Relaxed surfaces of ScMnCo (Imma)

Miller indices refer to the conventional cell with roughly a = 5.0 Å, b = 5.2 Å, c = 6.9 Å. A slab's termination, or an adsorbate's site, needn't be the most stable one. Unless it was free, the lattice is the bulk crystal's, which may come from another functional.

A (011) slab (12 Co, 12 Mn and 12 Sc atoms, net moment 48.8 μB), relaxed in r2SCAN:
36
Lattice="4.9762 0 0 0 8.6601 0 0 0 27.4583" pbc="T T F"
Mn 0 2.622 7.85
Sc 0 5.919 7.87
Sc 2.488 0.064 8.168
Mn 2.488 4.216 9.215
Mn 0 8.574 9.49
Co 1.328 1.975 9.687
Co 3.649 1.975 9.687
Co 1.376 6.517 9.65
Co 3.6 6.517 9.65
Sc 0 4.182 10.754
Sc 2.488 8.495 11.193
Mn 0 7.019 11.634
Mn 2.488 2.748 11.678
Sc 2.488 5.542 12.144
Sc 0 1.299 12.232
Co 1.244 3.272 13.729
Co 3.732 3.272 13.729
Mn 0 5.406 13.651
Co 1.244 7.602 13.729
Co 3.732 7.602 13.729
Mn 2.488 1.138 13.807
Sc 2.488 5.245 15.226
Sc 0 1.003 15.314
Mn 0 3.796 15.781
Mn 2.488 8.185 15.825
Sc 0 6.709 16.266
Sc 2.488 2.363 16.704
Co 1.112 0.028 17.808
Co 3.864 0.028 17.808
Co 1.161 4.569 17.771
Co 3.816 4.569 17.771
Mn 2.488 6.631 17.968
Mn 0 2.329 18.243
Sc 0 6.481 19.291
Sc 2.488 0.626 19.589
Mn 2.488 3.923 19.608

A (011) slab (6 Co, 6 Mn and 6 Sc atoms, net moment 24.4 μB), relaxed in r2SCAN with the first 8 atoms held:
18
Lattice="4.994 0 0 2.5148 4.3146 0 0 0 26.9041" pbc="T T F"
Sc 3.899 2.24 11.082
Mn 1.397 0.803 11.636
Sc 6.405 3.68 12.19
Mn 2.794 1.606 13.729
Co 5.291 1.606 13.729
Co 4.052 3.763 13.729
Sc 6.693 3.846 15.268
Mn 4.192 2.409 15.822
Mn 5.904 3.393 7.533
Sc 3.466 1.992 8.081
Mn 0.005 0.003 9.471
Co 6.247 2.151 9.579
Co 5.004 4.313 9.579
Sc 1.696 0.974 16.382
Co 4.339 1.016 17.933
Co 3.063 3.238 17.933
Mn 5.569 3.2 17.913
Sc 1.974 1.134 19.32

A (101) slab (12 Co, 12 Mn and 12 Sc atoms, net moment 49 μB), relaxed in r2SCAN:
36
Lattice="4.994 0 0 0.5947 8.967 0 0 0 26.9854" pbc="T T F"
Co 3.163 8.873 7.647
Sc 5.071 1.395 7.939
Sc 2.816 6.049 7.985
Mn 2.538 1.515 9.433
Mn 3.981 3.751 9.433
Co 1.486 3.766 9.519
Mn 5.365 5.991 9.491
Mn 1.764 8.239 9.486
Co 4.265 8.236 9.51
Sc 5.031 1.523 10.965
Sc 2.852 6.009 10.961
Co 2.682 3.009 11.467
Co 5.48 7.469 11.494
Sc 2.5 0.001 11.964
Sc 0.307 4.473 11.964
Mn 0 0 13.493
Mn 1.399 2.243 13.488
Co 3.897 2.245 13.489
Mn 2.794 4.484 13.493
Co 1.691 6.722 13.497
Mn 4.19 6.724 13.497
Sc 5.282 4.494 15.021
Sc 3.088 8.966 15.021
Co 0.109 1.498 15.492
Co 2.906 5.958 15.518
Sc 2.737 2.958 16.024
Sc 0.557 7.444 16.02
Co 1.324 0.731 17.475
Mn 3.824 0.728 17.5
Mn 0.224 2.976 17.495
Co 4.103 5.201 17.467
Mn 1.608 5.216 17.552
Mn 3.05 7.452 17.553
Sc 2.773 2.918 19.001
Sc 0.517 7.572 19.046
Co 2.426 0.094 19.338

A (001) slab (12 Co, 12 Mn and 12 Sc atoms, net moment 49.6 μB), relaxed in r2SCAN:
36
Lattice="5.283 0 0 0 9.9524 0 0 0 25.1931" pbc="T T F"
Mn 2.643 0.002 7.537
Mn 5.282 0.002 7.537
Sc 1.321 2.544 8.295
Sc 1.321 7.405 8.283
Co 3.962 1.341 9.131
Co 3.962 8.605 9.121
Co 3.962 3.716 9.193
Co 3.962 6.229 9.187
Sc 1.321 9.947 10.004
Sc 1.321 4.979 10.109
Mn 0.017 7.453 10.847
Mn 2.625 7.453 10.847
Mn 0.015 2.498 10.86
Mn 2.626 2.498 10.86
Sc 3.962 0.007 11.669
Sc 3.962 4.97 11.705
Co 1.321 1.244 12.597
Co 1.321 3.719 12.623
Co 1.321 6.22 12.597
Co 1.321 8.721 12.57
Sc 3.962 2.481 13.524
Sc 3.962 7.47 13.488
Mn 0.017 4.987 14.346
Mn 2.625 4.987 14.346
Mn 0.015 9.943 14.333
Mn 2.626 9.943 14.333
Sc 1.321 7.462 15.084
Sc 1.321 2.493 15.189
Co 3.962 6.211 16.006
Co 3.962 8.725 16
Co 3.962 1.147 16.062
Co 3.962 3.836 16.072
Sc 1.321 5.036 16.91
Sc 1.321 9.897 16.898
Mn 2.643 2.487 17.656
Mn 5.282 2.487 17.656

A (121) slab (24 Co, 24 Mn and 24 Sc atoms, net moment 96.2 μB), relaxed in r2SCAN:
72
Lattice="8.4765 0 0 -2.6337 9.6345 0 0 0 28.1538" pbc="T T F"
Co 0.909 7.119 7.796
Sc 6.248 3.535 8.295
Sc 4.959 8.251 8.269
Mn 4.296 1.389 8.524
Mn -0.082 1.474 8.528
Mn -1.293 6.307 8.546
Mn 3.028 6.184 8.578
Sc 0.937 4.262 8.727
Co 2.341 8.591 8.777
Sc -0.477 9.057 8.806
Co 3.693 3.755 8.889
Co 6.361 0.686 9.69
Co 5.107 5.57 9.737
Sc 2.111 1.998 10.52
Sc 0.819 6.785 10.482
Co -0.642 2.403 10.731
Mn -1.258 4.781 10.699
Mn -2.606 9.609 10.691
Mn 2.905 4.817 10.81
Co -1.943 7.226 10.761
Mn 1.57 9.633 10.792
Sc 5.043 2.786 11.011
Sc 3.726 7.609 11.029
Co 0.81 4.093 11.87
Co -0.526 8.899 11.862
Sc 6.361 0.553 12.71
Sc 5.053 5.369 12.709
Co 3.578 0.965 12.987
Mn 2.914 3.371 13.002
Mn 7.174 3.356 12.952
Co 2.268 5.785 13.001
Mn 1.593 8.19 12.99
Mn 5.847 8.182 12.965
Sc 0.812 1.356 13.231
Sc -0.5 6.171 13.221
Co 5.044 2.643 14.073
Co 3.72 7.463 14.081
Sc 0.788 3.935 14.933
Sc -0.524 8.75 14.923
Mn 2.917 1.925 15.189
Mn 7.171 1.917 15.164
Co 6.496 4.321 15.153
Mn 5.85 6.735 15.152
Mn 1.59 6.751 15.202
Co 5.186 9.141 15.167
Sc 3.711 4.738 15.445
Sc 2.403 9.554 15.444
Co 0.813 1.207 16.292
Co -0.522 6.013 16.284
Sc 5.038 2.497 17.125
Sc 3.721 7.321 17.143
Mn 5.859 5.289 17.343
Mn 7.194 0.474 17.362
Co 2.231 2.88 17.393
Co 0.93 7.704 17.423
Mn 2.893 0.497 17.463
Mn 1.545 5.326 17.455
Sc -1.824 8.108 17.634
Sc -0.532 3.321 17.672
Co 3.658 4.537 18.417
Co 2.403 9.42 18.464
Sc 0.764 1.049 19.348
Co 5.071 6.351 19.265
Co 6.423 1.515 19.377
Sc -0.65 5.845 19.427
Mn 1.58 3.799 19.608
Mn 5.736 3.922 19.576
Mn 0.37 8.632 19.626
Mn 4.468 8.717 19.63
Sc 3.805 1.856 19.885
Sc 2.516 6.571 19.859
Co -0.622 2.987 20.357

A (010) slab (10 Co, 10 Mn and 10 Sc atoms, net moment 40 μB), relaxed in r2SCAN with the first 12 atoms held:
30
Lattice="4.9762 0 0 0 6.862 0 0 0 26.7868" pbc="T T F"
Co 1.244 1.716 11.412
Co 3.732 1.716 11.412
Sc 0 4.238 11.412
Sc 2.488 6.055 11.412
Mn 0 0 12.733
Mn 2.488 3.431 12.733
Sc 2.488 0.807 14.054
Sc 0 2.624 14.054
Co 1.244 5.147 14.054
Co 3.732 5.147 14.054
Mn 0 0 15.375
Mn 2.488 3.431 15.375
Mn 2.488 3.781 7.367
Mn 0 6.512 7.367
Sc 2.488 0.715 8.728
Sc 0 2.716 8.728
Co 1.244 5.147 8.95
Co 3.732 5.147 8.95
Mn 0 0.094 10.037
Mn 2.488 3.338 10.037
Co 1.244 1.716 16.65
Co 3.732 1.716 16.65
Sc 0 4.16 16.711
Sc 2.488 6.133 16.711
Mn 0 0.322 18.18
Mn 2.488 3.109 18.18
Co 1.244 5.147 18.78
Co 3.732 5.147 18.78
Sc 2.488 0.541 19.525
Sc 0 2.89 19.525

A (013) slab (20 Co, 20 Mn and 20 Sc atoms, net moment 82.3 μB), relaxed in r2SCAN:
60
Lattice="4.9762 0 0 0 17.2708 0 0 0 25.3953" pbc="T T F"
Mn 0 0.217 7.419
Sc 0 4.322 8.203
Sc 2.488 13.2 8.245
Mn 2.488 6.198 8.504
Mn 0 14.884 8.472
Co 1.257 1.931 8.635
Co 3.72 1.931 8.635
Sc 0 7.863 8.669
Co 1.253 10.51 8.655
Co 3.723 10.51 8.655
Sc 2.488 16.482 8.68
Mn 0 12.445 9.584
Mn 2.488 3.797 9.656
Sc 2.488 8.474 10.348
Sc 0 17.096 10.332
Co 1.185 5.693 10.511
Co 3.791 5.693 10.511
Co 1.276 14.318 10.539
Co 3.701 14.318 10.539
Mn 0 9.997 10.609
Mn 2.488 1.362 10.667
Sc 2.488 11.52 10.835
Sc 0 2.876 10.887
Mn 0 7.592 11.596
Mn 2.488 16.209 11.621
Sc 0 12.255 12.527
Sc 2.488 3.622 12.56
Co 1.232 0.819 12.711
Co 3.744 0.819 12.711
Mn 0 5.15 12.698
Co 1.232 9.482 12.684
Co 3.744 9.482 12.684
Mn 2.488 13.786 12.698
Sc 2.488 6.679 12.835
Sc 0 15.316 12.869
Mn 0 2.709 13.8
Mn 2.488 11.362 13.774
Sc 0 7.425 14.508
Sc 2.488 16.052 14.56
Mn 2.488 8.939 14.729
Mn 0 0.304 14.787
Co 1.185 4.608 14.885
Co 3.791 4.608 14.885
Co 1.276 13.254 14.856
Co 3.701 13.254 14.856
Sc 2.488 1.827 15.047
Sc 0 10.475 15.063
Mn 2.488 6.504 15.739
Mn 0 15.127 15.811
Sc 0 2.437 16.726
Sc 2.488 11.089 16.715
Co 1.253 17.061 16.741
Co 3.723 17.061 16.741
Co 1.257 8.37 16.76
Co 3.72 8.37 16.76
Mn 2.488 4.103 16.891
Mn 0 12.687 16.923
Sc 0 5.979 17.192
Sc 2.488 14.372 17.15
Mn 0 10.084 17.976

A (031) slab (28 Co, 28 Mn and 28 Sc atoms, net moment 114.5 μB), relaxed in r2SCAN:
84
Lattice="4.9762 0 0 0 21.2532 0 0 0 26.8401" pbc="T T F"
Mn 0 21.006 7.4
Sc 2.488 6.251 7.724
Sc 0 17.095 7.721
Mn 2.488 3.331 8.223
Mn 0 14.156 8.26
Co 1.298 19.185 8.493
Co 3.678 19.185 8.493
Sc 0 10.973 8.687
Co 1.264 8.469 8.778
Co 3.712 8.469 8.778
Sc 2.488 0.355 8.96
Mn 0 6.39 8.987
Mn 2.488 17.186 9.222
Sc 2.488 13.036 9.347
Sc 0 2.245 9.363
Co 1.287 4.61 9.988
Co 3.689 4.61 9.988
Mn 2.488 10.24 9.958
Mn 0 20.61 10.029
Co 1.203 15.314 10.083
Co 3.773 15.314 10.083
Sc 2.488 7.057 10.634
Mn 0 13.206 10.727
Sc 0 17.739 10.701
Mn 2.488 2.587 10.802
Sc 0 8.944 11.049
Sc 2.488 19.477 11.16
Co 1.24 0.665 11.732
Co 3.736 0.665 11.732
Mn 0 5.95 11.672
Co 1.238 11.338 11.726
Co 3.738 11.338 11.726
Mn 2.488 16.612 11.781
Sc 0 3.088 12.323
Sc 2.488 13.721 12.334
Mn 2.488 9.351 12.544
Mn 0 19.957 12.625
Sc 2.488 4.844 12.762
Sc 0 15.484 12.812
Mn 2.488 2.01 13.42
Co 1.24 7.325 13.359
Co 3.736 7.325 13.359
Mn 0 12.637 13.42
Co 1.24 17.948 13.481
Co 3.736 17.948 13.481
Sc 0 9.79 14.028
Sc 2.488 20.43 14.078
Mn 0 5.317 14.215
Mn 2.488 15.922 14.297
Sc 0 0.932 14.517
Sc 2.488 11.552 14.506
Co 1.24 3.355 15.108
Co 3.736 3.355 15.108
Mn 2.488 8.661 15.059
Co 1.238 13.935 15.114
Co 3.738 13.935 15.114
Mn 0 19.323 15.168
Sc 2.488 5.796 15.68
Sc 0 16.329 15.791
Mn 2.488 1.433 16.038
Sc 0 7.535 16.139
Mn 0 12.067 16.113
Sc 2.488 18.216 16.206
Mn 0 4.663 16.811
Co 1.203 9.96 16.758
Co 3.773 9.96 16.758
Mn 2.488 15.033 16.882
Co 1.287 20.663 16.852
Co 3.689 20.663 16.852
Sc 0 1.775 17.477
Sc 2.488 12.237 17.493
Mn 2.488 8.087 17.618
Sc 2.488 3.666 17.88
Mn 0 18.884 17.853
Co 1.264 16.804 18.062
Co 3.712 16.804 18.062
Sc 0 14.301 18.153
Co 1.298 6.089 18.347
Co 3.678 6.089 18.347
Mn 2.488 0.689 18.617
Mn 0 11.117 18.581
Sc 0 8.179 19.119
Sc 2.488 19.022 19.116
Mn 0 4.267 19.44

A (103) slab (20 Co, 20 Mn and 20 Sc atoms, net moment 82.1 μB), relaxed in r2SCAN:
60
Lattice="8.6293 0 0 3.2344 10.0588 0 0 0 25.2915" pbc="T T F"
Co 1.644 0.911 7.783
Sc 5.77 2.261 8.212
Sc 7.395 7.391 8.216
Mn 7.882 0.256 8.505
Mn 8.677 2.743 8.507
Mn 9.425 5.299 8.519
Mn 10.243 7.796 8.533
Co 3.675 0.218 8.593
Co 5.266 5.24 8.587
Sc 2.904 3.165 8.76
Sc 4.567 8.299 8.787
Co 7.299 4.574 9.52
Co 8.95 9.625 9.533
Sc 1.459 0.923 10.292
Sc 3.108 5.928 10.258
Mn 5.122 3.868 10.51
Co 9.481 3.891 10.544
Mn 5.959 6.44 10.514
Co 11.127 8.909 10.546
Mn 4.361 1.392 10.565
Mn 6.785 8.9 10.564
Sc 7.198 1.854 10.837
Sc 8.838 6.864 10.833
Co 2.976 3.2 11.605
Co 4.61 8.233 11.606
Sc 7.363 4.572 12.348
Sc 8.991 9.594 12.344
Mn 0 0 12.646
Co 5.118 2.531 12.648
Mn 1.617 5.029 12.646
Mn 2.436 7.53 12.638
Co 6.745 7.528 12.643
Mn 9.428 2.529 12.653
Sc 2.873 0.465 12.947
Sc 4.501 5.487 12.944
Co 7.254 1.826 13.685
Co 8.888 6.859 13.686
Sc 3.025 3.195 14.458
Sc 4.665 8.205 14.455
Co 0.736 1.15 14.746
Mn 5.079 1.159 14.727
Co 2.383 6.168 14.747
Mn 7.502 8.667 14.727
Mn 5.905 3.619 14.777
Mn 6.742 6.191 14.781
Sc 8.756 4.131 15.034
Sc 10.405 9.136 15
Co 2.913 0.434 15.759
Co 4.564 5.485 15.771
Sc 7.297 1.76 16.505
Sc 8.96 6.894 16.532
Co 6.598 4.819 16.704
Co 8.189 9.841 16.699
Mn 1.62 2.263 16.759
Mn 2.439 4.76 16.773
Mn 3.187 7.316 16.784
Mn 3.981 9.803 16.787
Sc 4.469 2.668 17.075
Sc 6.093 7.798 17.079
Co 10.22 9.147 17.508
